Relaxed structures: Ti2CO2

In Ti2CO2 at 6 GPa, every O atom was replaced by Se or Te. Each began in the structure of Ti2CO2, and the atoms and the lattice relaxed at 6 GPa within its symmetry.

Ti2CTe2 (I4/mmm), at 6 GPa, relaxed in PBE+D3(BJ) (VASP):
{"group": "I4/mmm", "cell": {"a": 4.069, "c": 11.583}, "sites": [["C", "2b", 0, 0, 0.5], ["Te", "4e", 0, 0, 0.1656], ["Ti", "4c", 0, 0.5, 0]]}
